Relaxed crystal structures

Ba2HfOS3 (P4/nmm), relaxed in r2SCAN:
{"group": "P4/nmm", "origin": 2, "cell": {"a": 5.097, "c": 13.734}, "sites": [["Ba", "2a", 0.75, 0.25, 0], ["Ba", "2c", 0.25, 0.25, 0.3737], ["Hf", "2c", 0.25, 0.25, 0.7817], ["O", "2c", 0.25, 0.25, 0.9329], ["S", "2c", 0.25, 0.25, 0.5979], ["S", "4f", 0.75, 0.25, 0.2204]]}

Ba2HfOS3 (Immm), relaxed in r2SCAN:
{"group": "Immm", "cell": {"a": 4.142, "b": 5.037, "c": 16.272}, "sites": [["Hf", "2a", 0, 0, 0], ["O", "2b", 0.5, 0, 0], ["S", "2d", 0, 0.5, 0], ["S", "4i", 0, 0, 0.16], ["Ba", "4i", 0, 0, 0.3543]]}

Ba2HfOS3 (Cmcm), relaxed in r2SCAN:
{"group": "Cmcm", "cell": {"a": 16.083, "b": 6.533, "c": 6.462}, "sites": [["Ba", "8g", 0.1425, 0.2735, 0.25], ["Hf", "4c", 0, 0.8083, 0.25], ["O", "4a", 0, 0, 0], ["S", "4b", 0, 0.5, 0], ["S", "8g", 0.1605, 0.7861, 0.25]]}

Ba2HfOS3 (C2/m), relaxed in r2SCAN:
{"group": "C2/m", "cell": {"a": 13.056, "b": 13.056, "c": 8.699, "beta": 112.15}, "sites": [["Hf", "4i", 0.2202, 0, 0.0047], ["Hf", "4g", 0, 0.2187, 0], ["O", "8j", 0.1104, 0.1092, 0.0045], ["S", "8j", 0.3641, 0.1363, 0.0017], ["S", "4i", 0.3225, 0, 0.3272], ["S", "4i", 0.8391, 0, 0.3146], ["S", "8j", 0.0795, 0.2402, 0.3189], ["Ba", "4i", 0.0734, 0, 0.2937], ["Ba", "4i", 0.5669, 0, 0.2643], ["Ba", "8j", 0.3221, 0.2501, 0.2909]]}

Ba2HfOS3 (I4/mmm), relaxed in r2SCAN:
{"group": "I4/mmm", "cell": {"a": 9.211, "c": 32.788}, "sites": [["Hf", "16m", 0.2181, 0.2181, 0.079], ["O", "16n", 0, 0.2179, 0.0805], ["S", "16n", 0.5, 0.2255, 0.075], ["S", "8h", 0.232, 0.232, 0], ["S", "16m", 0.2428, 0.2428, 0.1559], ["Ba", "2a", 0, 0, 0], ["Ba", "2b", 0.5, 0.5, 0], ["Ba", "4c", 0, 0.5, 0], ["Ba", "4e", 0, 0, 0.1518], ["Ba", "4e", 0.5, 0.5, 0.1399], ["Ba", "8g", 0, 0.5, 0.1489], ["Ba", "8f", 0.25, 0.25, 0.25], ["S", "4e", 0, 0, 0.2526], ["S", "4d", 0, 0.5, 0.25]]}

Ba2HfOS3 (Pnma), relaxed in r2SCAN:
{"group": "Pnma", "cell": {"a": 8.296, "b": 7.903, "c": 12.454}, "sites": [["Hf", "4c", 0.1875, 0.25, 0.4146], ["O", "4c", -0.0239, 0.25, 0.4732], ["S", "4c", 0.3652, 0.25, 0.5646], ["S", "8d", 0.2553, 1.0162, 0.3018], ["Ba", "4c", 0.6833, 0.25, 0.4138], ["Ba", "4c", 1.0198, 0.25, 0.691]]}

Ba2HfOS3 (Pnnm), relaxed in r2SCAN:
{"group": "Pnnm", "cell": {"a": 7.749, "b": 12.399, "c": 7.9}, "sites": [["Hf", "4e", 0, 0, 0.1999], ["O", "4g", 0.161, 0.0234, 0], ["S", "4g", 0.2173, 0.0555, 0.5], ["S", "8h", 0.8942, 0.189, 0.247], ["Ba", "4g", 0.0924, 0.3385, 0], ["Ba", "4g", 0.1041, 0.3138, 0.5]]}

Ca2HfOS3 (Pnnm), no spin, relaxed in r2SCAN:
{"group": "Pnnm", "cell": {"a": 7.233, "b": 11.472, "c": 7.443}, "sites": [["Hf", "4e", 0, 0, 0.213], ["O", "4g", 0.1781, 0.0006, 0], ["S", "4g", 0.2347, 0.0474, 0.5], ["S", "8h", 0.9126, 0.2122, 0.2587], ["Ca", "4g", 0.1135, 0.3329, 0], ["Ca", "4g", 0.1562, 0.3022, 0.5]]}

Ba2HfOS3 (Cmcm), relaxed in r2SCAN:
{"group": "Cmcm", "cell": {"a": 13.054, "b": 13.055, "c": 16.119}, "sites": [["Hf", "4c", 0, 0.345, 0.25], ["Hf", "4c", 0, 0.9069, 0.25], ["Hf", "8g", 0.2188, 0.1258, 0.25], ["O", "8g", 0.1093, 0.2353, 0.25], ["O", "8g", 0.1091, 0.0168, 0.25], ["S", "8g", 0.3635, 0.262, 0.25], ["S", "8g", 0.3639, 0.9893, 0.25], ["S", "8f", 0, 0.3656, 0.4119], ["S", "8f", 0, 0.885, 0.4089], ["S", "16h", 0.2404, 0.1253, 0.4094], ["Ba", "8f", 0, 0.1254, 0.3963], ["Ba", "8f", 0, 0.626, 0.3823], ["Ba", "16h", 0.2498, 0.3752, 0.3954]]}
